Relaxed structures from a DFT study of the reaction O-SiMe3* + ZrCp(NMe2)3 → O-Zr(C5H5)(NMe2)2* + SiMe3(NMe2) (inhibitor's displacement; following O-H* + SiMe3(NMe2) → O-SiMe3* + HNMe2; the grafted Si is bonded to one O of the surface) on α-cristobalite SiO2(101) with 4.9 single silanols per nm²

They can include metastable forms and reference structures, such as a clean host or a free molecule. Learned potentials proposed many of the starting structures, and made any amorphous part.

A slab (C14H47N3O64Si33Zr), relaxed in r2SCAN+rVV10 with the first 40 atoms held:
162
Lattice="12.8567 0 0 -2.0524 12.6918 0 0 0 27.5" pbc="T T F"
H 7.08 2.814 6
H 3.353 5.987 6
H -0.375 9.16 6
H 8.755 12.333 6
H 1.73 0.184 6.474
H 10.859 3.357 6.474
H 7.132 6.53 6.474
H 3.405 9.703 6.474
O 5.86 1.102 7.332
O 2.133 4.275 7.332
O 11.262 7.448 7.332
O 7.535 10.621 7.332
Si 6.589 2.542 7.355
Si 2.862 5.715 7.355
Si -0.866 8.888 7.355
Si 8.264 12.061 7.355
Si 2.254 0.294 7.843
O 9.266 0.518 7.774
Si 11.383 3.467 7.843
O 5.539 3.691 7.774
Si 7.656 6.64 7.843
O 1.812 6.864 7.774
Si 3.929 9.813 7.843
O 10.942 10.037 7.774
O 0 2.816 7.898
O 9.129 5.989 7.898
O 5.402 9.162 7.898
O 1.675 12.335 7.898
Si 5.232 0.017 8.345
O 2.383 1.84 8.29
Si 1.505 3.19 8.345
O 11.512 5.013 8.29
Si 10.634 6.363 8.345
O 7.785 8.186 8.29
Si 6.907 9.536 8.345
O 4.058 11.358 8.29
O 7.806 2.577 8.414
O 4.078 5.75 8.414
O 0.351 8.923 8.414
O 9.48 12.096 8.414
Si 9.108 1.719 8.849
Si 10.775 11.236 8.848
O 10.407 2.679 8.864
Si 5.375 4.893 8.852
O 6.681 5.844 8.865
Si 1.652 8.066 8.852
O 2.953 9.023 8.863
O -0.776 12.189 8.866
O 5.269 0.641 9.833
O 1.501 3.827 9.83
O 10.671 6.995 9.827
O 6.937 10.183 9.822
O 8.946 1.128 10.343
O 10.538 10.638 10.328
O 5.158 4.334 10.352
O 1.478 7.495 10.352
O 5.52 8.503 11.24
Si 4.612 0.411 11.286
O 0.091 2.182 11.306
Si 0.865 3.606 11.296
O 9.194 5.376 11.275
Si 10.016 6.77 11.278
Si 6.285 9.931 11.269
O 1.73 11.714 11.267
O 3.622 1.643 11.612
O 9.005 7.989 11.593
O 5.255 11.125 11.615
O -0.142 4.813 11.66
Si 11.066 10.838 11.843
Si 9.417 1.364 11.873
Si 5.673 4.526 11.875
Si 1.966 7.725 11.879
O 7.136 3.872 12.048
O -0.327 10.183 12.003
O 3.437 7.11 12.124
O 10.882 0.748 12.166
O 9.523 2.936 12.223
O -1.644 12.405 12.194
O 5.812 6.087 12.274
O 2.08 9.293 12.252
Si 1.188 10.637 12.348
O 5.767 0.397 12.42
Si 12.444 1.09 12.394
O 2.056 3.621 12.39
Si 8.665 4.295 12.353
O 11.169 6.779 12.408
Si 4.984 7.471 12.375
O 7.448 9.957 12.394
O 8.352 0.601 12.819
Si 3.371 2.763 12.754
Si -0.344 5.956 12.801
O 0.918 6.964 12.84
Si 8.766 9.092 12.753
O 10.037 10.091 12.848
Si 5.061 12.254 12.765
O 4.643 3.756 12.857
O 8.866 5.009 13.805
O 5.186 8.169 13.838
O 1.31 11.305 13.807
O -0.184 1.649 13.903
H 0.729 1.834 14.162
O 3.026 2.04 14.175
H 6.093 8.183 14.174
O 8.43 8.35 14.164
H 4.833 10.601 14.239
O 4.917 11.561 14.224
O -0.474 5.339 14.288
H 8.795 7.466 14.289
H 3.492 1.219 14.364
H 10.236 1.584 14.543
H 11.593 4.828 14.498
H 8.717 4.456 14.587
H 7.84 11.505 14.782
H 1.38 8.403 15.095
H 7.658 1.884 15.227
H -1.195 10.062 15.168
C 9.854 2.255 15.291
H 2.957 9.154 15.333
Si 1.139 10.85 15.402
H 9.181 12.452 15.456
H -1.148 11.78 15.563
C 8.494 2.415 15.659
C 1.912 9.178 15.652
C 8.446 11.674 15.685
C -0.682 10.813 15.774
H 9.006 10.75 15.886
H 3.039 12.289 16.028
C 10.635 3.11 16.099
H 11.713 3.191 16.072
H 3.558 0.428 16.382
H 6.069 10.682 16.369
C 2.019 12.154 16.4
C 8.439 3.369 16.705
H 1.883 8.898 16.709
H -0.871 10.577 16.825
N 7.625 12.041 16.824
C 9.76 3.797 16.977
H 7.547 3.696 17.22
C 6.74 10.954 17.196
H 2.087 11.854 17.449
H 7.315 10.055 17.46
H 6.785 0.906 17.627
Zr 9.705 1.233 17.629
H 10.047 4.524 17.722
H 0.576 0.677 17.968
H 10.153 12.085 18
H 6.132 11.232 18.057
C 12.562 0.283 18.519
N 11.505 1.266 18.627
C 6.882 1.055 18.708
H -0.058 2.943 18.806
H 6.31 1.958 18.976
N 8.272 1.146 19.097
H 6.387 0.199 19.192
C 11.961 2.449 19.324
H 11.155 3.18 19.43
H -1.985 12.669 19.512
H 12.306 2.203 20.339
C 8.424 1.329 20.523
H 9.48 1.395 20.788
H 7.92 2.243 20.875
H 7.99 0.486 21.081

A slab (C14H47N3O64Si33Zr), relaxed in r2SCAN+rVV10 with the first 40 atoms held:
162
Lattice="12.8567 0 0 -2.0524 12.6918 0 0 0 27.5" pbc="T T F"
H 7.08 2.814 6
H 3.353 5.987 6
H -0.375 9.16 6
H 8.755 12.333 6
H 1.73 0.184 6.474
H 10.859 3.357 6.474
H 7.132 6.53 6.474
H 3.405 9.703 6.474
O 5.86 1.102 7.332
O 2.133 4.275 7.332
O 11.262 7.448 7.332
O 7.535 10.621 7.332
Si 6.589 2.542 7.355
Si 2.862 5.715 7.355
Si -0.866 8.888 7.355
Si 8.264 12.061 7.355
Si 2.254 0.294 7.843
O 9.266 0.518 7.774
Si 11.383 3.467 7.843
O 5.539 3.691 7.774
Si 7.656 6.64 7.843
O 1.812 6.864 7.774
Si 3.929 9.813 7.843
O 10.942 10.037 7.774
O 0 2.816 7.898
O 9.129 5.989 7.898
O 5.402 9.162 7.898
O 1.675 12.335 7.898
Si 5.232 0.017 8.345
O 2.383 1.84 8.29
Si 1.505 3.19 8.345
O 11.512 5.013 8.29
Si 10.634 6.363 8.345
O 7.785 8.186 8.29
Si 6.907 9.536 8.345
O 4.058 11.358 8.29
O 7.806 2.577 8.414
O 4.078 5.75 8.414
O 0.351 8.923 8.414
O 9.48 12.096 8.414
Si 9.103 1.719 8.848
Si 5.383 4.894 8.844
Si 1.65 8.064 8.849
Si 10.777 11.237 8.847
O 10.409 2.671 8.865
O 6.679 5.855 8.863
O 2.952 9.021 8.864
O -0.775 12.191 8.867
O 5.24 0.64 9.835
O 1.516 3.807 9.844
O 10.681 7.029 9.808
O 6.923 10.179 9.828
O 8.884 1.144 10.339
O 5.237 4.292 10.334
O 1.469 7.461 10.336
O 10.558 10.647 10.335
O 9.291 5.314 11.205
Si 4.641 0.418 11.315
O 0.144 2.153 11.336
Si 0.924 3.571 11.33
Si 10.038 6.748 11.252
O 5.493 8.56 11.302
Si 6.301 9.962 11.299
O 1.802 11.697 11.347
O 8.99 7.922 11.607
O 3.628 1.624 11.672
O -0.094 4.767 11.713
O 5.313 11.178 11.673
Si 9.46 1.333 11.839
Si 5.767 4.543 11.841
Si 11.101 10.808 11.847
Si 1.993 7.669 11.853
O 10.917 0.655 11.953
O -0.281 10.169 11.99
O 7.233 3.919 12.105
O 3.457 7.022 12.066
O 9.626 2.896 12.214
O 5.885 6.118 12.169
O 2.128 9.234 12.212
Si 8.789 4.268 12.342
O -1.628 12.363 12.274
O 5.839 0.466 12.395
Si 12.431 1.045 12.364
O 2.119 3.592 12.421
O 11.205 6.782 12.364
Si 4.986 7.447 12.362
O 7.496 9.945 12.391
Si 1.241 10.575 12.365
Si 3.468 2.776 12.796
O 4.718 3.807 12.821
Si -0.333 5.95 12.797
O 0.956 6.924 12.841
Si 8.789 9.051 12.753
O 10.09 10.016 12.837
Si 5.108 12.322 12.809
O 8.446 0.606 12.862
O 9.025 4.945 13.809
O 12.54 1.678 13.856
O 5.097 8.002 13.886
O 1.378 11.123 13.872
H 9.93 4.904 14.152
H 5.973 8.273 14.186
O 8.46 8.336 14.178
O 3.345 2.104 14.267
H 3.187 5.293 14.301
O -0.723 5.387 14.267
H 8.766 7.429 14.289
O 4.932 11.7 14.294
H 4.07 11.321 14.49
H -0.106 1.069 14.569
H 6.238 5.128 14.586
H -0.683 8.892 14.696
H 6.278 2.614 14.8
H -0.008 5.097 14.853
H -1.543 11.709 14.87
H 3.869 2.519 14.964
C 2.68 5.399 15.248
H 0.908 8.353 15.242
H 1.644 0.321 15.34
H 1.504 3.516 15.412
C 0.106 9.068 15.434
Si 0.694 10.829 15.358
C -0.745 11.996 15.561
C 6.193 5.153 15.68
C 1.777 4.475 15.831
C 6.222 2.762 15.889
H 7.226 5.239 16.046
H 5.669 6.077 15.96
H 3.433 7.361 15.959
C 2.809 6.495 16.129
N 5.531 3.987 16.235
H 5.716 1.899 16.328
H 7.256 2.773 16.261
H -0.311 8.838 16.419
H 2.875 10.5 16.49
H 2.41 12.208 16.471
C 2.033 11.189 16.6
H -1.151 11.966 16.575
C 1.332 5.023 17.068
C 1.965 6.268 17.245
H 1.358 2.207 17.32
Zr 3.876 4.507 17.331
H 1.669 11.095 17.626
H 2.335 0.81 17.785
H 0.645 4.554 17.757
C 2.089 1.848 18.044
N 3.272 2.673 18.047
H 1.847 6.931 18.09
H 6.676 5.621 18.344
H 4.566 1.1 18.628
C 4.274 2.111 18.945
H 1.608 1.825 19.035
H 5.179 2.726 18.962
N 4.682 5.475 18.976
C 6.042 5.916 19.181
H 6.11 7.011 19.287
H 3.899 2.041 19.977
H 2.826 5.44 19.966
H 6.472 5.479 20.096
C 3.839 5.832 20.095
H 3.761 6.924 20.23
H 4.228 5.418 21.038

A slab (C14H47N3O64Si33Zr), relaxed in r2SCAN+rVV10 with the first 40 atoms held:
162
Lattice="12.8567 0 0 -2.0524 12.6918 0 0 0 27.5" pbc="T T F"
H 7.08 2.814 6
H 3.353 5.987 6
H -0.375 9.16 6
H 8.755 12.333 6
H 1.73 0.184 6.474
H 10.859 3.357 6.474
H 7.132 6.53 6.474
H 3.405 9.703 6.474
O 5.86 1.102 7.332
O 2.133 4.275 7.332
O 11.262 7.448 7.332
O 7.535 10.621 7.332
Si 6.589 2.542 7.355
Si 2.862 5.715 7.355
Si -0.866 8.888 7.355
Si 8.264 12.061 7.355
Si 2.254 0.294 7.843
O 9.266 0.518 7.774
Si 11.383 3.467 7.843
O 5.539 3.691 7.774
Si 7.656 6.64 7.843
O 1.812 6.864 7.774
Si 3.929 9.813 7.843
O 10.942 10.037 7.774
O 0 2.816 7.898
O 9.129 5.989 7.898
O 5.402 9.162 7.898
O 1.675 12.335 7.898
Si 5.232 0.017 8.345
O 2.383 1.84 8.29
Si 1.505 3.19 8.345
O 11.512 5.013 8.29
Si 10.634 6.363 8.345
O 7.785 8.186 8.29
Si 6.907 9.536 8.345
O 4.058 11.358 8.29
O 7.806 2.577 8.414
O 4.078 5.75 8.414
O 0.351 8.923 8.414
O 9.48 12.096 8.414
Si 9.102 1.721 8.845
O 10.411 2.669 8.867
Si 5.381 4.893 8.853
O 6.682 5.849 8.864
Si 1.651 8.067 8.851
O 2.953 9.021 8.864
Si 10.776 11.238 8.853
O -0.774 12.189 8.866
O 5.259 0.631 9.838
O 10.681 7.026 9.81
O 6.959 10.189 9.815
O 1.499 3.757 9.862
O 8.847 1.168 10.336
O 10.549 10.666 10.345
O 5.216 4.329 10.359
O 1.473 7.489 10.35
O 9.372 5.231 11.19
Si 10.051 6.701 11.25
O 5.538 8.476 11.187
Si 4.648 0.393 11.311
Si 6.308 9.899 11.254
O 1.771 11.692 11.314
Si 0.949 3.53 11.367
O 0.203 2.103 11.485
O 8.948 7.818 11.62
O 5.272 11.076 11.617
O 3.659 1.614 11.676
O -0.077 4.734 11.72
Si 9.429 1.298 11.836
O 10.89 0.629 11.886
Si 5.752 4.533 11.876
Si 1.991 7.695 11.87
Si 11.071 10.787 11.871
O -0.299 10.17 11.986
O 7.233 3.922 12.069
O 3.465 7.078 12.082
O 9.579 2.842 12.31
Si 8.784 4.247 12.341
O 5.866 6.097 12.266
Si 5.008 7.46 12.337
O 2.098 9.254 12.273
O 5.831 0.376 12.411
O 2.168 3.623 12.425
O 11.225 6.773 12.356
O 7.48 9.886 12.37
Si 1.21 10.605 12.37
O -1.702 12.315 12.384
Si 12.36 1.01 12.462
Si 8.762 8.975 12.741
O 8.418 0.514 12.82
Si 3.479 2.753 12.817
Si -0.317 5.932 12.779
O 0.965 6.914 12.846
O 10.077 9.911 12.808
Si 5.099 12.204 12.769
O 4.745 3.759 12.864
O 8.971 4.994 13.786
O 5.186 8.183 13.79
O 1.32 11.227 13.854
O 12.295 1.603 13.955
H 9.88 5.068 14.113
H 6.087 8.196 14.143
O -0.721 5.375 14.25
O 8.398 8.279 14.171
H 4.803 10.543 14.217
O 4.954 11.495 14.22
H 8.834 11.606 14.172
H 3.215 1.132 14.325
O 3.312 2.088 14.284
H 8.674 7.361 14.278
H 11.766 1.114 14.667
H -0.199 4.693 14.679
H -0.106 8.592 14.844
H 7.308 12.093 14.922
H 6.83 1.401 14.968
H 8.23 2.477 14.972
H 10.643 3.399 15.062
H 2.961 8.914 15.12
H -1.215 9.946 15.051
C 8.33 11.785 15.131
C -0.307 9.486 15.443
Si 1.17 10.62 15.403
H -1.873 12.121 15.459
C 7.461 2.032 15.606
H 8.298 10.815 15.654
N 11.081 0.106 15.915
C 2.688 9.653 15.877
H 6.819 2.842 15.985
H 3.545 10.308 16.043
C 10.763 3.461 16.133
H 2.255 0.082 16.202
C 10.333 12.302 16.327
H -0.046 2.626 16.39
H 3.999 0.005 16.467
H -0.514 9.151 16.463
C 1.021 12.116 16.499
N 8.044 1.258 16.687
C 11.915 3.028 16.84
H 8.815 4.265 16.847
H 2.503 9.11 16.808
H 4.429 12.545 16.782
H 10.255 11.351 16.875
H 0.036 0.329 16.976
C 9.801 3.89 17.076
Zr 10.016 1.383 17.254
C 7.002 0.574 17.428
H 0.85 11.829 17.54
H 6.249 1.28 17.81
H 7.54 11.565 17.871
C 11.653 3.169 18.218
H 7.413 0.033 18.282
C 10.346 3.692 18.366
C 7.811 11.787 18.915
H 12.326 2.904 19.02
N 10.157 0.507 19.095
H 8.673 11.152 19.162
H 9.846 3.9 19.301
H 6.964 11.462 19.537
C 10.529 0.804 20.454
H 10.721 1.869 20.575
H 11.432 0.254 20.76
H 9.73 0.524 21.156

A slab (C14H47N3O64Si33Zr), relaxed in r2SCAN+rVV10 with the first 40 atoms held:
162
Lattice="12.8567 0 0 -2.0524 12.6918 0 0 0 27.5" pbc="T T F"
H 7.08 2.814 6
H 3.353 5.987 6
H -0.375 9.16 6
H 8.755 12.333 6
H 1.73 0.184 6.474
H 10.859 3.357 6.474
H 7.132 6.53 6.474
H 3.405 9.703 6.474
O 5.86 1.102 7.332
O 2.133 4.275 7.332
O 11.262 7.448 7.332
O 7.535 10.621 7.332
Si 6.589 2.542 7.355
Si 2.862 5.715 7.355
Si -0.866 8.888 7.355
Si 8.264 12.061 7.355
Si 2.254 0.294 7.843
O 9.266 0.518 7.774
Si 11.383 3.467 7.843
O 5.539 3.691 7.774
Si 7.656 6.64 7.843
O 1.812 6.864 7.774
Si 3.929 9.813 7.843
O 10.942 10.037 7.774
O 0 2.816 7.898
O 9.129 5.989 7.898
O 5.402 9.162 7.898
O 1.675 12.335 7.898
Si 5.232 0.017 8.345
O 2.383 1.84 8.29
Si 1.505 3.19 8.345
O 11.512 5.013 8.29
Si 10.634 6.363 8.345
O 7.785 8.186 8.29
Si 6.907 9.536 8.345
O 4.058 11.358 8.29
O 7.806 2.577 8.414
O 4.078 5.75 8.414
O 0.351 8.923 8.414
O 9.48 12.096 8.414
Si 5.379 4.897 8.849
Si 1.645 8.063 8.847
Si 10.776 11.239 8.845
Si 9.108 1.719 8.855
O 10.409 2.675 8.864
O 6.683 5.848 8.864
O 2.952 9.014 8.867
O -0.772 12.187 8.866
O 1.553 3.832 9.821
O 10.68 6.999 9.826
O 6.955 10.164 9.83
O 5.232 0.605 9.853
O 1.404 7.46 10.324
O 10.527 10.67 10.333
O 8.934 1.16 10.362
O 5.195 4.349 10.357
O 0.194 2.066 11.204
O 9.272 5.293 11.23
O 5.514 8.503 11.244
Si 4.659 0.368 11.348
Si 0.92 3.512 11.263
Si 10.045 6.716 11.276
Si 6.332 9.903 11.293
O 1.844 11.633 11.4
O -0.161 4.658 11.625
O 9.016 7.897 11.645
O 3.64 1.571 11.708
O 5.328 11.11 11.656
Si 1.947 7.604 11.837
Si 11.101 10.812 11.835
Si 9.455 1.345 11.887
Si 5.699 4.548 11.88
O 3.43 6.975 11.946
O -0.293 10.142 11.907
O 10.937 0.736 12.078
O 7.169 3.92 12.093
Si 12.49 1.058 12.347
O 9.558 2.906 12.301
O 5.813 6.104 12.324
Si 4.924 7.461 12.326
O 2.061 9.147 12.284
O -1.603 12.359 12.285
O 5.871 0.417 12.416
O 2.078 3.555 12.385
Si 8.713 4.278 12.366
O 11.218 6.701 12.393
O 7.501 9.873 12.407
Si 1.208 10.521 12.387
Si 3.416 2.734 12.815
O 4.666 3.77 12.843
Si -0.342 5.807 12.751
O 0.959 6.766 12.813
Si 8.829 9.032 12.791
O 10.09 10.044 12.834
Si 5.127 12.236 12.807
O 8.44 0.56 12.861
O 5 8.255 13.748
O -0.163 1.77 13.806
O 8.86 4.987 13.833
O 1.227 11.059 13.895
H 0.708 1.651 14.21
H -0.434 4.158 14.245
H 9.756 5.028 14.189
O -0.636 5.101 14.194
O 3.155 2.144 14.285
H 8.488 7.405 14.261
O 8.703 8.343 14.251
H 4.931 10.58 14.271
O 4.936 11.544 14.256
H 2.714 5.09 14.415
H 4.796 7.745 14.544
H -1.117 9.057 14.616
H 6.209 2.074 14.77
H 5.345 5.447 14.816
H 0.395 8.174 14.886
H 3.803 2.396 15.037
H 6.362 3.737 15.344
C 3.166 5.586 15.262
C -0.242 8.976 15.266
Si 0.705 10.575 15.395
C 4.557 5.787 15.469
H -1.355 11.916 15.482
C 6.15 2.717 15.659
H 1.409 3.289 15.75
H 2.12 0.223 15.809
H 4.726 0.535 15.905
C -0.396 11.947 16.009
H 2.751 9.409 16.07
H 6.952 2.402 16.34
N 4.841 2.607 16.304
C 2.475 6.176 16.343
H -0.6 8.674 16.255
C 2.219 10.29 16.443
H 2.914 11.13 16.415
H 1.403 6.186 16.472
H 0.631 2.05 16.738
C 0.989 3.089 16.74
C 4.72 6.509 16.675
C 4.672 1.225 16.757
H 0.113 3.742 16.879
H 5.662 6.803 17.113
H -0.603 11.874 17.079
H 3.702 1.091 17.24
C 3.433 6.734 17.221
Zr 3.774 4.187 17.285
H 5.46 0.93 17.464
H 1.952 10.094 17.485
N 1.987 3.3 17.773
H 3.214 7.247 18.146
H 4.478 2.386 19.115
C 1.438 3.038 19.086
N 4.689 4.493 19.087
H 1.113 1.99 19.178
H 0.558 3.666 19.288
H 5.069 6.525 19.432
C 4.938 3.195 19.695
H 6.011 2.974 19.768
H 2.176 3.236 19.863
C 5.261 5.552 19.881
H 6.35 5.434 19.987
H 4.511 3.14 20.707
H 4.838 5.558 20.895

A slab (C3H24O64Si33), relaxed in r2SCAN+rVV10 with the first 40 atoms held:
124
Lattice="12.8567 0 0 -2.0524 12.6918 0 0 0 27.5" pbc="T T F"
H 7.08 2.814 6
H 3.353 5.987 6
H -0.375 9.16 6
H 8.755 12.333 6
H 1.73 0.184 6.474
H 10.859 3.357 6.474
H 7.132 6.53 6.474
H 3.405 9.703 6.474
O 5.86 1.102 7.332
O 2.133 4.275 7.332
O 11.262 7.448 7.332
O 7.535 10.621 7.332
Si 6.589 2.542 7.355
Si 2.862 5.715 7.355
Si -0.866 8.888 7.355
Si 8.264 12.061 7.355
Si 2.254 0.294 7.843
O 9.266 0.518 7.774
Si 11.383 3.467 7.843
O 5.539 3.691 7.774
Si 7.656 6.64 7.843
O 1.812 6.864 7.774
Si 3.929 9.813 7.843
O 10.942 10.037 7.774
O 0 2.816 7.898
O 9.129 5.989 7.898
O 5.402 9.162 7.898
O 1.675 12.335 7.898
Si 5.232 0.017 8.345
O 2.383 1.84 8.29
Si 1.505 3.19 8.345
O 11.512 5.013 8.29
Si 10.634 6.363 8.345
O 7.785 8.186 8.29
Si 6.907 9.536 8.345
O 4.058 11.358 8.29
O 7.806 2.577 8.414
O 4.078 5.75 8.414
O 0.351 8.923 8.414
O 9.48 12.096 8.414
Si 9.104 1.719 8.849
Si 5.381 4.895 8.85
Si 10.774 11.238 8.849
O 10.409 2.671 8.864
O 6.681 5.851 8.862
Si 1.649 8.065 8.854
O 2.952 9.019 8.865
O -0.774 12.187 8.867
O 5.252 0.616 9.846
O 1.541 3.8 9.84
O 10.68 7.013 9.818
O 6.936 10.184 9.821
O 8.888 1.15 10.342
O 10.52 10.671 10.339
O 5.214 4.327 10.351
O 1.454 7.486 10.35
O 9.277 5.296 11.208
O 5.496 8.51 11.226
Si 4.632 0.386 11.319
O 0.132 2.107 11.27
Si 0.905 3.53 11.295
Si 10.031 6.727 11.26
Si 6.285 9.924 11.27
O 1.773 11.674 11.335
O -0.13 4.723 11.637
O 8.986 7.903 11.614
O 5.27 11.122 11.635
O 3.64 1.615 11.658
Si 9.421 1.334 11.86
Si 5.72 4.546 11.875
Si 1.951 7.67 11.881
Si 11.056 10.811 11.856
O 10.887 0.68 12.007
O -0.33 10.163 11.96
O 7.191 3.927 12.108
O 3.432 7.067 12.086
O 9.571 2.893 12.261
O 5.835 6.111 12.258
O 2.045 9.226 12.299
O -1.665 12.358 12.317
O 5.804 0.396 12.434
Si 12.415 1.054 12.362
O 2.061 3.555 12.427
Si 8.744 4.275 12.355
O 11.196 6.748 12.383
Si 4.967 7.469 12.355
O 7.459 9.913 12.382
Si 1.175 10.589 12.377
O 8.391 0.577 12.84
Si 3.421 2.757 12.788
O 4.674 3.777 12.831
Si -0.354 5.872 12.757
O 0.929 6.852 12.835
Si 8.759 9.031 12.754
O 10.047 10.012 12.841
Si 5.089 12.243 12.797
O 12.55 1.756 13.826
O 8.964 4.982 13.81
O 5.123 8.163 13.823
O 1.238 11.209 13.857
H 9.867 4.941 14.156
O -0.718 5.179 14.187
H 6.019 8.2 14.182
O 8.42 8.314 14.175
O 3.188 2.105 14.257
H 8.707 7.399 14.282
H 4.722 10.621 14.278
O 4.961 11.553 14.253
H -0.315 4.323 14.372
H 0.22 1.293 14.485
H 3.909 1.569 14.598
H -0.872 9.044 14.715
H 0.723 8.397 15.104
H -1.529 11.935 15.106
C -0.024 9.136 15.399
Si 0.67 10.862 15.38
H 1.76 0.43 15.615
C -0.67 12.105 15.761
H 2.881 10.302 16.332
H -0.377 8.869 16.398
H 2.582 12.032 16.422
C 2.112 11.051 16.536
H -1.019 12.017 16.792
H 1.809 10.944 17.58

A slab (C3H24O64Si33), relaxed in r2SCAN+rVV10 with the first 40 atoms held:
124
Lattice="12.8567 0 0 -2.0524 12.6918 0 0 0 27.5" pbc="T T F"
H 7.08 2.814 6
H 3.353 5.987 6
H -0.375 9.16 6
H 8.755 12.333 6
H 1.73 0.184 6.474
H 10.859 3.357 6.474
H 7.132 6.53 6.474
H 3.405 9.703 6.474
O 5.86 1.102 7.332
O 2.133 4.275 7.332
O 11.262 7.448 7.332
O 7.535 10.621 7.332
Si 6.589 2.542 7.355
Si 2.862 5.715 7.355
Si -0.866 8.888 7.355
Si 8.264 12.061 7.355
Si 2.254 0.294 7.843
O 9.266 0.518 7.774
Si 11.383 3.467 7.843
O 5.539 3.691 7.774
Si 7.656 6.64 7.843
O 1.812 6.864 7.774
Si 3.929 9.813 7.843
O 10.942 10.037 7.774
O 0 2.816 7.898
O 9.129 5.989 7.898
O 5.402 9.162 7.898
O 1.675 12.335 7.898
Si 5.232 0.017 8.345
O 2.383 1.84 8.29
Si 1.505 3.19 8.345
O 11.512 5.013 8.29
Si 10.634 6.363 8.345
O 7.785 8.186 8.29
Si 6.907 9.536 8.345
O 4.058 11.358 8.29
O 7.806 2.577 8.414
O 4.078 5.75 8.414
O 0.351 8.923 8.414
O 9.48 12.096 8.414
Si 10.774 11.238 8.848
Si 9.108 1.72 8.853
O 10.409 2.676 8.863
Si 5.379 4.894 8.853
O 6.681 5.848 8.863
Si 1.65 8.066 8.854
O 2.953 9.02 8.865
O -0.773 12.186 8.867
O 5.253 0.614 9.846
O 1.534 3.825 9.827
O 10.673 7.012 9.818
O 6.926 10.181 9.823
O 10.515 10.666 10.335
O 8.933 1.154 10.355
O 5.197 4.33 10.357
O 1.453 7.497 10.354
O 0.145 2.105 11.241
O 9.23 5.322 11.206
O 5.482 8.516 11.241
Si 4.624 0.383 11.313
Si 0.883 3.546 11.272
Si 10.006 6.742 11.255
Si 6.271 9.932 11.271
O 1.766 11.671 11.337
O 3.621 1.611 11.633
O -0.167 4.723 11.621
O 8.975 7.933 11.598
O 5.261 11.138 11.628
Si 9.425 1.364 11.885
Si 5.687 4.543 11.888
Si 1.932 7.676 11.891
Si 11.048 10.819 11.852
O -0.342 10.164 11.961
O 10.897 0.746 12.118
O 7.16 3.931 12.122
O 3.414 7.08 12.107
O 9.546 2.93 12.267
O 5.799 6.107 12.274
O 2.02 9.228 12.329
O -1.658 12.37 12.284
O 5.787 0.403 12.435
Si 12.45 1.079 12.377
O 2.047 3.59 12.396
Si 8.707 4.303 12.36
O 11.168 6.751 12.381
Si 4.951 7.478 12.372
O 7.444 9.931 12.384
Si 1.158 10.597 12.387
Si -0.384 5.869 12.747
O 8.374 0.599 12.836
Si 3.382 2.751 12.758
O 4.642 3.758 12.841
O 0.905 6.842 12.826
Si 8.747 9.05 12.75
O 10.031 10.033 12.839
Si 5.08 12.258 12.793
O -0.183 1.763 13.84
O 8.926 5.019 13.811
O 5.117 8.175 13.837
O 1.208 11.242 13.86
H 0.716 1.711 14.192
O 3.047 2.057 14.195
H 9.826 4.97 14.165
O -0.745 5.173 14.176
H 6.017 8.216 14.188
O 8.408 8.319 14.164
O 4.957 11.567 14.249
H -0.376 4.299 14.347
H 8.691 7.403 14.264
H 4.719 10.635 14.281
H 3.554 1.27 14.42
H -1.039 9.209 14.685
H 0.485 8.34 14.906
C -0.144 9.138 15.307
Si 0.771 10.755 15.399
H -1.221 12.208 15.451
H 2.943 9.752 15.991
C -0.339 12.083 16.084
H 2.211 0.36 16.17
H -0.462 8.833 16.308
H 2.95 11.484 16.331
C 2.34 10.579 16.377
H -0.691 11.81 17.082
H 2.129 10.366 17.428
